Relaxed structures from a DFT study of self-trapped holes (a peroxide at charge +2) in amorphous In-Ga oxide (In:Ga = 3:1)

They can include metastable forms and reference structures, such as a clean host or a free molecule. Learned potentials proposed many of the starting structures, and made any amorphous part.

A periodic cell (Ga18In54O108, charge +2), relaxed in r2SCAN:
180
Lattice="13.2457 0 0 0 13.2457 0 0 0 13.2457" pbc="T T T"
O 8.159 6.954 0.015
O 10.047 4.958 0.093
In 3.658 8.273 0.051
Ga 7.12 8.463 0.347
O 1.817 11.394 0.277
In 12.996 11.42 0.296
O 3.797 0.091 0.463
O 6.943 0.558 0.463
O 5.024 10.6 0.461
In 12.088 4.979 0.595
In 12.866 1.713 0.656
In 9.456 0.339 0.801
O 11.404 10.073 0.753
O 3.443 6.085 0.905
O 6.627 3.503 1.006
In 8.107 5.127 1.001
O 11.682 0.026 1.129
O 3.851 3.122 1.09
O 0.96 5.09 1.472
O 9.15 2.272 1.623
O 1.403 1.243 1.672
In 12.18 8.219 1.7
In 9.297 10.057 1.713
O 5.199 11.109 1.848
O 8.669 12.03 1.81
In 5.426 13.213 1.813
O 0.951 8.534 1.912
In 2.214 12.532 1.94
O 12.188 3.267 1.995
In 4.761 4.862 2.058
O 3.696 8.501 2.133
O 7.376 9.02 2.067
Ga 7.397 2.344 2.273
O 6.568 5.877 2.333
O 11.761 6.225 2.284
In 2.089 6.874 2.541
O 0.25 11.611 2.493
In 2.921 2.284 2.725
O 10.292 8.462 2.769
O 9.321 4.927 2.921
Ga 4.229 9.975 3
Ga 0.204 4.368 3.132
O 3.678 0.384 3.202
O 6.808 0.777 3.175
In 11.854 12.711 3.23
In 10.404 2.967 3.277
Ga 10.26 6.529 3.362
O 2.873 11.137 3.514
O 10.512 11.141 3.618
O 4.39 3.406 3.725
O 3.631 5.914 3.656
In 1.014 9.945 3.654
O 10.18 0.737 3.78
In 8.497 12.478 3.818
O 7.205 3.28 3.876
O 1.594 3.246 3.956
O 0.855 5.871 4.033
In 7.038 8.59 4.012
In 7.493 5.328 4.142
O 12.561 8.752 4.108
O 8.623 7.182 4.286
Ga 10.913 9.494 4.302
O 12.319 3.561 4.427
O 7.866 10.47 4.525
O 5.086 9.419 4.579
O 2.072 8.455 4.78
O 12.71 0.393 4.88
In 5.647 2.214 4.867
In 3.942 7.468 5.043
O 11.074 6.316 5.124
O 6.035 6.911 5.148
In 3.299 12.646 5.113
In 2.991 4.419 5.175
O 9.852 3.033 5.337
In 0.452 2.165 5.439
In 0.033 7.095 5.425
O 5.181 0.264 5.551
O 0.912 10.976 5.581
O 10.212 9.204 5.944
O 8.575 12.829 5.883
In 10.474 0.919 5.986
O 1.99 0.715 6.142
In 11.463 4.352 6.088
O 8.066 5.383 6.255
O 2.77 6.125 6.307
In 9.48 7.216 6.252
O 4.334 3.226 6.421
In 8.665 10.634 6.431
O 3.426 11.21 6.649
In 0.105 12.539 6.61
O 6.796 2.364 6.675
In 1.938 9.511 6.723
In 6.768 0.135 6.845
O 1.604 3.422 6.768
In 5.159 10.036 6.805
O 12.118 2.159 6.898
Ga 6.696 6.531 6.866
O 11.261 12.362 6.902
In 8.628 3.414 7.037
O 0.203 8.407 6.988
O 3.909 8.417 7.039
O 12.924 5.585 7.109
O 7.644 8.069 7.279
O 6.752 11.18 7.323
In 3.01 2.006 7.664
O 9.443 1.581 7.777
Ga 5.778 3.652 7.769
O 5.468 5.548 7.767
O 10.398 4.359 7.872
Ga 0.939 4.564 8.06
In 3.622 6.522 8.131
O 10.307 7.397 8.188
In 11.948 8.702 8.313
O 9.392 10.377 8.354
Ga 10.726 11.641 8.512
O 0.934 12.531 8.539
O 4.046 0.405 8.58
O 7.449 3.908 8.738
In 3.029 11.893 8.677
In 11.251 2.44 8.8
O 6.757 0.214 8.888
O 4.765 2.813 9.028
In 11.498 5.741 9.05
O 2.068 9.803 9.014
O 4.689 10.487 9.032
O 12.147 10.58 9.04
O 2.362 5.169 9.093
In 8.63 8.386 9.22
O 12.839 4.063 9.325
O 1.937 2.368 9.558
In 6.497 11.405 9.581
O 10.222 12.992 9.612
In 8.543 1.046 9.726
O 12.665 7.329 9.721
O 4.336 7.54 9.805
Ga 5.168 1.109 9.945
Ga 3.646 9.225 9.956
O 9.585 2.839 10.136
Ga 8.391 4.706 10.103
O 7.735 6.581 10.091
In 0.953 0.618 10.297
O 12.247 1.395 10.29
O 7.438 9.698 10.322
In 0.588 10.876 10.261
In 3.475 3.846 10.367
O 10.12 5.38 10.57
O 2.287 12.194 10.7
O 6.857 1.581 11.018
In 5.887 6.724 10.998
O 9.956 8.666 10.975
O 7.897 12.22 11.112
O 5.197 12.601 11.082
In 0.303 3.457 11.191
Ga 11.159 13.093 11.199
O 5.102 4.85 11.309
O 4.369 2.093 11.476
Ga 8.703 10.542 11.459
In 0.172 7.482 11.615
O 12.844 12.389 11.603
O 3.458 9.67 11.697
O 10.426 11.224 11.712
O 13.088 9.616 11.756
O 7.953 4.182 11.89
In 9.803 6.801 12.044
Ga 6.684 13.23 12.035
In 9.926 3.176 12.145
O 2.244 3.961 12.062
Ga 11.226 9.539 12.103
O 9.953 0.96 12.179
O 1.002 1.592 12.224
In 6.111 3.212 12.201
O 0.062 5.432 12.167
In 3.584 11.672 12.329
O 2.059 7.22 12.357
O 11.982 3.118 12.59
O 5.636 7.893 12.685
In 2.909 1.927 12.945
O 11.608 7.649 12.88
Ga 1.973 5.473 13.098
O 8.373 9.761 13.079

A periodic cell (Ga18In54O108, charge +2), relaxed in HSE06:
180
Lattice="13.2457 0 0 0 13.2457 0 0 0 13.2457" pbc="T T T"
O 8.18 6.946 0.017
In 3.639 8.276 0.043
O 10.044 4.932 0.069
Ga 7.096 8.426 0.326
O 1.787 11.453 0.275
In 12.969 11.472 0.32
O 7.032 0.392 0.45
O 3.801 0.118 0.455
O 4.978 10.629 0.469
In 12.073 4.967 0.62
In 12.866 1.721 0.663
O 11.402 10.089 0.729
In 9.379 0.336 0.818
O 6.667 3.484 0.944
O 3.407 6.096 0.922
In 8.109 5.118 0.988
O 3.82 3.149 1.113
O 11.701 0.043 1.161
O 0.936 5.082 1.483
In 9.261 10.002 1.63
O 1.398 1.257 1.676
O 9.133 2.229 1.706
In 12.165 8.255 1.687
O 5.136 11.126 1.828
In 5.425 13.217 1.778
O 0.923 8.54 1.938
O 8.793 11.987 1.902
O 12.175 3.272 2.009
O 7.359 8.986 2.045
In 2.205 12.542 1.953
In 4.721 4.883 2.072
O 3.668 8.523 2.111
O 11.702 6.287 2.228
Ga 7.37 2.403 2.299
O 6.554 5.832 2.311
O 0.261 11.605 2.502
In 2.069 6.892 2.552
In 2.923 2.279 2.737
O 10.293 8.546 2.775
O 9.321 4.933 2.899
Ga 4.199 9.982 3.001
O 6.641 0.911 3.129
Ga 0.23 4.349 3.149
O 3.63 0.378 3.208
In 10.406 2.964 3.294
In 11.931 12.762 3.254
Ga 10.252 6.538 3.355
O 2.855 11.142 3.536
O 4.388 3.41 3.735
O 3.614 5.928 3.657
In 1.001 9.944 3.677
O 10.643 11.222 3.811
O 10.245 0.744 3.857
O 7.205 3.329 3.901
In 8.745 12.332 3.912
O 1.619 3.255 3.977
O 0.817 5.895 4.012
In 7.04 8.59 3.998
In 7.504 5.351 4.123
O 12.556 8.743 4.131
O 8.635 7.187 4.264
Ga 10.926 9.511 4.336
O 12.342 3.548 4.438
O 7.937 10.402 4.546
O 5.093 9.427 4.56
In 5.663 2.203 4.843
O 2.091 8.465 4.775
O 12.815 0.399 4.889
In 3.945 7.472 5.039
O 11.072 6.301 5.114
O 6.048 6.932 5.133
In 3.315 12.67 5.116
In 3.033 4.405 5.187
O 9.867 3.054 5.338
In 13.243 7.086 5.418
In 0.481 2.175 5.467
O 5.19 0.265 5.559
O 0.861 10.928 5.615
O 8.591 12.775 5.924
In 10.497 0.932 6.021
O 10.216 9.178 5.965
In 11.477 4.337 6.09
O 2.021 0.718 6.171
O 8.084 5.399 6.237
In 9.496 7.203 6.246
O 2.825 6.11 6.294
O 4.348 3.204 6.426
In 8.624 10.548 6.484
O 3.392 11.225 6.646
In 0.132 12.532 6.617
O 6.811 2.359 6.658
In 1.923 9.493 6.722
In 6.784 0.124 6.823
O 1.624 3.419 6.784
Ga 6.712 6.532 6.846
In 5.107 10.057 6.791
O 12.123 2.18 6.902
O 11.307 12.42 6.944
In 8.634 3.424 7.019
O 0.221 8.355 7.001
O 3.899 8.423 7.029
O 12.927 5.56 7.109
O 7.68 8.056 7.269
O 6.72 11.152 7.306
In 3.027 2.003 7.673
O 5.484 5.546 7.741
O 9.447 1.597 7.764
Ga 5.787 3.637 7.759
O 10.41 4.351 7.866
Ga 0.945 4.554 8.072
In 3.641 6.513 8.118
O 10.325 7.397 8.183
In 11.976 8.683 8.322
O 9.399 10.383 8.37
Ga 10.731 11.647 8.51
O 4.029 0.405 8.607
O 0.929 12.544 8.551
O 7.465 3.916 8.714
In 3.008 11.903 8.679
In 11.259 2.437 8.802
O 6.758 0.2 8.861
O 4.782 2.809 9.035
In 11.495 5.728 9.04
O 2.054 9.822 9.011
O 4.664 10.503 9.027
O 12.147 10.566 9.022
O 2.383 5.166 9.076
In 8.638 8.357 9.216
O 12.848 4.067 9.348
O 1.95 2.367 9.558
In 6.482 11.391 9.556
O 10.21 12.993 9.616
In 8.534 1.044 9.684
O 12.654 7.302 9.729
O 4.311 7.556 9.785
Ga 5.161 1.098 9.955
Ga 3.622 9.242 9.952
O 9.602 2.804 10.126
Ga 8.371 4.736 10.085
O 7.692 6.584 10.066
In 0.952 0.637 10.305
O 12.247 1.386 10.284
O 7.425 9.676 10.27
In 0.569 10.899 10.256
In 3.472 3.84 10.36
O 10.095 5.403 10.543
O 2.265 12.202 10.704
O 6.859 1.555 11.011
In 5.85 6.734 10.964
O 9.924 8.661 10.986
O 7.884 12.178 11.053
O 5.188 12.602 11.08
In 0.303 3.478 11.215
Ga 11.137 13.099 11.204
O 5.106 4.853 11.27
Ga 8.692 10.504 11.412
O 4.378 2.113 11.487
In 0.161 7.479 11.613
O 12.813 12.388 11.616
O 13.081 9.601 11.704
O 3.457 9.677 11.698
O 10.401 11.205 11.692
O 7.965 4.171 11.847
Ga 6.702 13.189 12.003
In 6.13 3.228 12.147
In 9.94 3.167 12.111
O 2.241 3.989 12.051
In 9.822 6.792 12.05
Ga 11.236 9.549 12.074
O 9.965 0.957 12.227
O 1.013 1.619 12.228
O 0.042 5.439 12.198
In 3.557 11.683 12.332
O 2.034 7.227 12.373
O 11.985 3.115 12.597
O 5.612 7.86 12.676
O 11.599 7.677 12.862
In 2.916 1.955 12.951
O 8.298 9.766 13.045
Ga 1.948 5.481 13.113

A periodic cell (Ga18In54O108), relaxed in r2SCAN:
180
Lattice="13.2457 0 0 0 13.2457 0 0 0 13.2457" pbc="T T T"
O 10.039 4.935 0.094
O 8.15 6.898 0.054
In 3.633 8.277 0.102
O 1.732 11.433 0.234
In 12.955 11.398 0.301
O 3.615 0.26 0.463
O 6.731 0.664 0.525
Ga 7.145 8.386 0.472
In 12.087 4.989 0.572
In 12.882 1.693 0.683
O 11.392 10.026 0.775
O 3.455 6.138 0.879
O 6.473 3.58 0.966
In 8.112 5.071 1.042
O 4.62 11.107 0.969
O 3.6 3.306 1.099
O 11.78 13.162 1.089
In 9.625 0.398 1.267
O 0.968 5.122 1.431
O 9.03 2.445 1.469
In 12.217 8.214 1.738
In 5.292 12.989 1.789
O 1.021 8.503 1.87
In 9.303 10.103 1.86
O 8.548 12.044 1.937
In 2.167 12.516 1.936
O 1.188 1.167 1.95
O 12.204 3.32 1.979
In 4.767 4.873 2.049
Ga 7.254 2.309 2.129
O 3.872 8.597 2.161
O 7.305 9.062 2.156
O 6.586 5.906 2.338
O 11.765 6.225 2.275
In 2.107 6.845 2.528
O 0.265 11.515 2.521
In 2.867 2.255 2.696
Ga 4.489 10.248 2.708
O 10.303 8.437 2.819
O 9.344 4.944 2.939
O 6.63 0.884 3.147
Ga 0.215 4.361 3.119
O 3.603 0.397 3.198
In 10.406 3.029 3.224
In 11.923 12.659 3.239
O 10.352 0.878 3.363
Ga 10.278 6.538 3.379
O 5.651 11.58 3.365
O 2.909 11.093 3.46
O 3.648 5.923 3.634
In 1.125 9.903 3.643
O 10.618 11.065 3.565
O 4.38 3.382 3.69
O 7.206 3.299 3.771
In 7.595 12.195 3.806
O 1.599 3.261 3.968
O 0.86 5.864 4.001
In 6.976 8.504 4.082
O 12.627 8.699 4.058
In 7.488 5.305 4.156
O 8.616 7.161 4.317
Ga 11.002 9.474 4.334
O 12.327 3.547 4.415
O 8.028 10.25 4.619
O 5.108 9.292 4.713
In 5.686 2.2 4.796
O 2.036 8.39 4.832
O 12.562 0.374 4.976
In 3.958 7.494 5.022
In 3.416 12.575 5.029
O 11.077 6.304 5.135
In 3.043 4.396 5.157
O 6.03 6.745 5.183
O 9.863 2.942 5.308
In 0.471 2.131 5.426
In 0.109 7.1 5.423
O 5.178 0.322 5.635
O 0.861 10.921 5.603
O 8.5 12.854 5.671
In 10.462 0.896 5.889
O 10.387 9.209 6.038
O 1.997 0.659 6.084
In 11.504 4.334 6.082
In 9.49 7.232 6.25
O 8.118 5.341 6.274
O 2.855 6.098 6.293
O 4.38 3.209 6.413
In 8.825 10.738 6.438
O 6.846 2.371 6.638
O 3.438 11.2 6.647
In 0.082 12.496 6.629
O 1.643 3.394 6.75
In 1.955 9.506 6.753
In 5.197 10.025 6.771
In 6.795 0.149 6.87
O 12.128 2.193 6.88
Ga 6.729 6.458 6.892
O 11.164 12.349 6.937
In 8.675 3.393 7.024
O 12.976 5.592 7.047
O 0.225 8.395 7.019
O 3.884 8.428 7.1
O 7.65 8.008 7.304
O 6.807 11.187 7.319
In 3.053 1.938 7.609
O 9.477 1.543 7.764
Ga 5.821 3.61 7.758
O 5.522 5.504 7.85
O 10.436 4.349 7.866
Ga 0.994 4.58 8.011
In 3.686 6.546 8.129
O 10.286 7.4 8.191
In 11.879 8.777 8.203
O 9.4 10.417 8.406
O 0.927 12.536 8.541
O 4.1 0.36 8.582
Ga 10.717 11.706 8.619
In 3.028 11.882 8.682
In 11.292 2.465 8.791
O 7.522 3.817 8.772
O 6.811 0.2 8.914
O 4.836 2.766 9.022
O 2.41 5.193 9.046
In 11.539 5.785 9.027
O 4.71 10.499 9.048
O 12.147 10.614 9.031
O 2.081 9.824 9.072
In 8.608 8.336 9.243
O 12.906 4.174 9.284
O 2.039 2.318 9.512
In 6.516 11.397 9.606
In 8.557 1.124 9.695
O 12.609 7.439 9.695
O 10.281 13.079 9.74
O 4.359 7.566 9.841
Ga 5.185 1.074 9.973
Ga 3.672 9.255 10.008
Ga 8.452 4.664 10.128
O 7.733 6.54 10.137
O 9.668 2.812 10.23
In 0.963 0.63 10.317
O 12.427 1.658 10.271
In 3.49 3.841 10.288
O 7.394 9.636 10.339
In 0.565 10.889 10.288
O 10.142 5.416 10.521
O 2.273 12.201 10.716
O 6.917 1.564 11.043
O 9.874 8.63 11.042
In 5.891 6.759 11.053
O 5.217 12.631 11.14
In 0.216 3.432 11.171
O 7.868 12.121 11.206
O 5.097 4.872 11.279
O 4.409 2.132 11.45
Ga 8.626 10.417 11.547
Ga 10.949 12.881 11.45
In 0.164 7.469 11.573
O 12.748 12.415 11.579
O 10.364 11.102 11.739
O 13.057 9.61 11.768
O 3.527 9.705 11.762
O 7.985 4.148 11.908
O 2.215 3.997 11.957
Ga 6.741 0.003 12.107
In 6.121 3.235 12.146
O 0.018 5.418 12.121
In 9.787 6.737 12.064
Ga 11.206 9.445 12.154
O 1.015 1.598 12.28
In 9.86 3.017 12.312
O 2.051 7.219 12.321
In 3.561 11.724 12.413
O 9.9 0.825 12.451
O 11.938 3.076 12.64
O 5.651 7.947 12.744
In 2.928 2.044 12.877
O 11.609 7.61 12.885
Ga 1.99 5.467 13.069
O 8.377 9.709 13.205

A periodic cell (Ga18In54O108, charge +1, net moment 1 μB), relaxed in r2SCAN:
180
Lattice="13.2457 0 0 0 13.2457 0 0 0 13.2457" pbc="T T T"
O 10.041 4.968 0.106
In 3.652 8.263 0.07
O 5.539 11.852 0.096
O 1.856 11.367 0.262
In 13.034 11.376 0.251
O 3.686 0.105 0.426
O 6.515 1.179 0.428
Ga 7.197 8.445 0.377
In 12.867 1.713 0.596
In 12.08 4.989 0.578
O 11.453 10.037 0.748
O 3.476 6.176 0.927
O 6.524 3.799 1.042
O 3.821 3.212 1.053
In 8.14 5.19 1.083
O 11.894 13.163 1.094
In 9.73 0.408 1.199
O 9.066 2.441 1.431
O 1.025 5.105 1.489
O 1.431 1.283 1.574
In 12.243 8.189 1.708
In 9.362 10.122 1.785
O 8.567 12.082 1.814
In 5.328 13.215 1.811
O 12.22 3.284 1.948
O 1.056 8.485 1.886
In 2.176 12.537 1.945
Ga 7.277 2.354 2.044
O 3.981 8.85 2.017
In 4.844 4.943 2.07
O 7.404 9.085 2.072
O 11.86 6.171 2.336
O 6.63 6.079 2.451
O 0.323 11.55 2.52
In 2.069 6.81 2.587
In 2.914 2.355 2.683
O 10.335 8.385 2.754
O 9.377 4.938 2.946
O 5.697 11.558 3.013
O 6.722 0.894 3.119
Ga 0.18 4.361 3.126
Ga 4.506 10.178 3.105
O 3.587 0.449 3.176
In 10.395 2.996 3.214
In 11.907 12.626 3.228
O 10.36 0.851 3.313
Ga 10.331 6.514 3.398
O 10.607 11.019 3.486
O 2.933 11.151 3.516
O 3.663 5.968 3.645
In 1.128 9.902 3.647
O 7.2 3.308 3.735
O 4.385 3.462 3.704
In 7.625 12.177 3.705
O 1.562 3.21 3.95
In 7.016 8.404 3.949
O 0.899 5.795 4.101
O 12.644 8.678 4.054
In 7.536 5.284 4.198
O 8.675 7.141 4.329
Ga 10.994 9.425 4.276
O 12.29 3.533 4.405
O 7.924 10.24 4.553
O 5.13 9.297 4.679
In 5.69 2.234 4.781
O 2.1 8.406 4.793
O 12.557 0.35 4.95
In 3.983 7.455 5.095
In 3.371 12.662 5.079
In 2.973 4.415 5.162
O 11.11 6.285 5.162
O 6.061 6.802 5.215
O 9.831 2.912 5.303
In 0.427 2.116 5.433
O 5.247 0.278 5.507
In 0.055 7.053 5.46
O 0.866 10.908 5.59
O 8.512 12.815 5.596
In 10.414 0.867 5.903
O 10.328 9.19 5.943
O 1.972 0.687 6.075
In 11.472 4.286 6.1
O 8.115 5.337 6.297
O 2.822 6.102 6.328
In 9.501 7.231 6.276
O 4.34 3.217 6.384
In 8.78 10.677 6.367
O 6.802 2.383 6.622
O 3.454 11.189 6.615
In 0.026 12.454 6.612
O 1.589 3.408 6.736
In 1.963 9.49 6.733
In 6.84 0.153 6.809
In 5.213 10.017 6.81
O 12.094 2.148 6.896
Ga 6.741 6.475 6.932
O 11.14 12.319 6.911
O 0.236 8.372 7.015
In 8.641 3.361 7.051
O 12.927 5.534 7.123
O 3.911 8.415 7.101
O 7.67 8.012 7.349
O 6.816 11.189 7.285
In 3.007 1.997 7.604
Ga 5.78 3.628 7.749
O 9.399 1.488 7.759
O 5.485 5.519 7.828
O 10.402 4.287 7.877
Ga 0.943 4.508 8.079
In 3.642 6.52 8.17
O 10.323 7.366 8.197
In 11.948 8.681 8.312
O 9.409 10.318 8.312
O 4.042 0.407 8.488
O 0.921 12.519 8.488
Ga 10.673 11.627 8.572
In 3.04 11.892 8.634
O 6.774 0.204 8.842
In 11.2 2.382 8.807
O 7.462 3.848 8.757
O 4.749 2.805 9
In 11.491 5.709 9.043
O 2.096 9.813 9.049
O 4.721 10.479 9.019
O 12.149 10.585 8.985
O 2.359 5.162 9.097
O 12.824 4.025 9.329
In 8.645 8.396 9.276
O 1.917 2.381 9.485
In 6.496 11.455 9.593
O 12.7 7.286 9.695
O 10.111 12.925 9.707
In 8.469 1.033 9.792
Ga 5.136 1.115 9.914
O 4.346 7.537 9.865
Ga 3.686 9.239 9.984
O 7.738 6.561 10.142
In 0.922 0.644 10.223
O 9.593 2.739 10.221
Ga 8.374 4.643 10.15
In 0.559 10.881 10.233
O 12.19 1.299 10.253
In 3.492 3.846 10.357
O 7.514 9.802 10.361
O 10.111 5.318 10.543
O 2.242 12.219 10.636
O 10.063 8.53 10.929
O 5.101 12.675 10.913
O 6.765 1.55 11.007
In 5.9 6.699 11.075
In 0.287 3.501 11.198
O 7.787 12.313 11.293
Ga 11.13 13.077 11.262
O 4.29 2.1 11.448
O 5.106 4.826 11.354
In 0.17 7.478 11.598
Ga 8.645 10.696 11.577
O 12.84 12.359 11.578
O 13.068 9.597 11.729
O 3.571 9.724 11.741
O 10.425 11.171 11.692
O 7.939 4.098 11.915
O 2.238 4.002 12.045
In 9.821 6.735 12.024
O 0.975 1.629 12.144
Ga 11.191 9.487 12.112
O 0.074 5.442 12.186
In 3.545 11.752 12.219
Ga 6.466 13.235 12.199
In 6.074 3.132 12.292
In 9.835 3.057 12.291
O 2.078 7.231 12.323
O 10.052 0.875 12.423
O 11.948 3.125 12.564
O 5.674 7.985 12.702
In 2.857 1.996 12.933
O 11.636 7.595 12.917
Ga 2.007 5.5 13.107
O 8.497 9.712 13.11
O 8.152 6.926 13.219

A periodic cell (Ga18In54O108, charge +1, net moment 1 μB), relaxed in HSE06:
180
Lattice="13.2457 0 0 0 13.2457 0 0 0 13.2457" pbc="T T T"
O 10.046 4.938 0.087
In 3.668 8.261 0.072
O 5.52 11.826 0.096
O 1.823 11.392 0.262
In 13.012 11.405 0.269
O 3.678 0.095 0.418
O 6.498 1.151 0.411
Ga 7.212 8.414 0.386
In 12.88 1.721 0.597
In 12.072 4.975 0.602
O 11.469 10.038 0.728
O 3.477 6.18 0.944
O 6.529 3.771 1.015
O 3.784 3.221 1.075
In 8.145 5.159 1.072
O 11.909 13.184 1.114
In 9.747 0.418 1.217
O 9.06 2.424 1.473
O 1.033 5.101 1.518
O 1.425 1.291 1.58
In 12.235 8.197 1.699
In 9.358 10.127 1.779
O 8.595 12.091 1.832
In 5.311 13.224 1.799
O 1.034 8.472 1.925
In 2.168 12.546 1.942
O 12.225 3.288 1.957
O 3.981 8.9 1.985
Ga 7.272 2.356 2.056
In 4.831 4.932 2.075
O 7.421 9.052 2.08
O 11.836 6.195 2.311
O 6.626 6.021 2.429
O 0.328 11.561 2.539
In 2.05 6.799 2.601
In 2.9 2.353 2.696
O 10.341 8.402 2.746
O 9.383 4.936 2.936
O 5.691 11.574 2.996
O 6.7 0.9 3.107
Ga 0.195 4.351 3.146
Ga 4.496 10.198 3.105
O 3.573 0.453 3.167
In 10.402 2.993 3.223
In 11.92 12.636 3.245
O 10.39 0.858 3.323
Ga 10.324 6.523 3.392
O 10.632 11.025 3.457
O 2.925 11.17 3.526
O 3.652 5.973 3.646
O 7.18 3.317 3.738
O 4.375 3.456 3.712
In 1.12 9.906 3.659
In 7.61 12.194 3.693
O 1.572 3.216 3.974
In 7.03 8.433 3.97
O 0.87 5.811 4.109
O 12.637 8.688 4.082
In 7.547 5.291 4.177
O 8.678 7.144 4.324
Ga 10.99 9.441 4.264
O 12.297 3.527 4.413
O 7.906 10.269 4.539
O 5.124 9.31 4.671
In 5.692 2.248 4.793
O 2.116 8.426 4.793
O 12.576 0.35 4.967
In 3.987 7.464 5.085
In 3.371 12.683 5.075
In 2.994 4.409 5.174
O 11.105 6.282 5.161
O 6.074 6.835 5.202
O 9.842 2.903 5.306
O 5.24 0.299 5.507
In 0.436 2.117 5.455
In 0.013 7.057 5.457
O 0.841 10.889 5.612
O 8.492 12.816 5.593
In 10.423 0.875 5.917
O 10.274 9.208 5.902
O 1.99 0.703 6.075
In 11.48 4.279 6.101
O 8.116 5.32 6.263
O 2.876 6.097 6.316
In 9.519 7.25 6.271
O 4.349 3.213 6.393
In 8.743 10.68 6.357
O 6.808 2.383 6.631
O 3.429 11.212 6.614
In 0.02 12.443 6.619
O 1.599 3.408 6.749
In 1.956 9.485 6.725
In 6.827 0.145 6.802
In 5.168 10.042 6.799
O 12.099 2.163 6.9
Ga 6.76 6.463 6.905
O 11.152 12.347 6.927
In 8.648 3.363 7.045
O 0.256 8.34 7.027
O 12.924 5.516 7.132
O 3.9 8.429 7.095
O 6.781 11.177 7.262
O 7.717 7.968 7.353
In 3.017 2.002 7.606
O 9.41 1.498 7.752
Ga 5.789 3.63 7.756
O 5.499 5.524 7.808
O 10.412 4.28 7.868
Ga 0.947 4.501 8.092
In 3.661 6.519 8.158
O 10.369 7.385 8.186
O 9.379 10.336 8.285
In 12.022 8.643 8.376
O 4.028 0.411 8.502
O 0.913 12.531 8.486
Ga 10.66 11.614 8.562
In 3.02 11.904 8.632
O 7.479 3.873 8.744
O 6.785 0.177 8.829
In 11.21 2.373 8.804
O 4.759 2.807 9.005
In 11.482 5.69 9.038
O 4.704 10.501 9.022
O 12.139 10.569 8.977
O 2.384 5.157 9.079
O 2.083 9.837 9.052
In 8.665 8.399 9.268
O 12.835 4.023 9.357
O 1.934 2.381 9.48
In 6.487 11.449 9.595
O 12.717 7.224 9.726
O 10.085 12.9 9.71
In 8.47 1.031 9.76
Ga 5.126 1.114 9.92
O 4.328 7.553 9.852
Ga 3.669 9.258 9.981
Ga 8.342 4.694 10.147
O 7.707 6.58 10.141
In 0.924 0.669 10.218
O 12.186 1.254 10.223
O 9.619 2.701 10.209
In 0.538 10.91 10.23
O 7.524 9.802 10.336
In 3.498 3.847 10.357
O 10.085 5.337 10.526
O 2.219 12.234 10.634
O 10.057 8.514 10.931
O 5.087 12.682 10.924
O 6.767 1.542 10.981
In 5.871 6.712 11.055
In 0.306 3.535 11.226
O 5.127 4.824 11.323
O 7.758 12.286 11.297
Ga 11.116 13.076 11.253
O 4.3 2.118 11.459
In 0.178 7.472 11.62
Ga 8.632 10.682 11.579
O 12.816 12.348 11.595
O 13.059 9.574 11.671
O 3.58 9.728 11.745
O 10.407 11.155 11.687
O 7.954 4.077 11.89
O 2.25 4.026 12.041
In 9.841 6.729 12.035
O 0.99 1.653 12.141
Ga 11.199 9.49 12.092
In 9.86 3.051 12.248
O 0.077 5.447 12.237
In 3.509 11.754 12.217
Ga 6.458 13.235 12.185
In 6.096 3.13 12.262
O 10.072 0.879 12.445
O 2.074 7.237 12.357
O 11.964 3.119 12.564
O 5.687 7.957 12.706
In 2.872 1.994 12.94
O 11.638 7.605 12.909
Ga 2.012 5.502 13.134
O 8.479 9.711 13.119
O 8.19 6.909 13.243
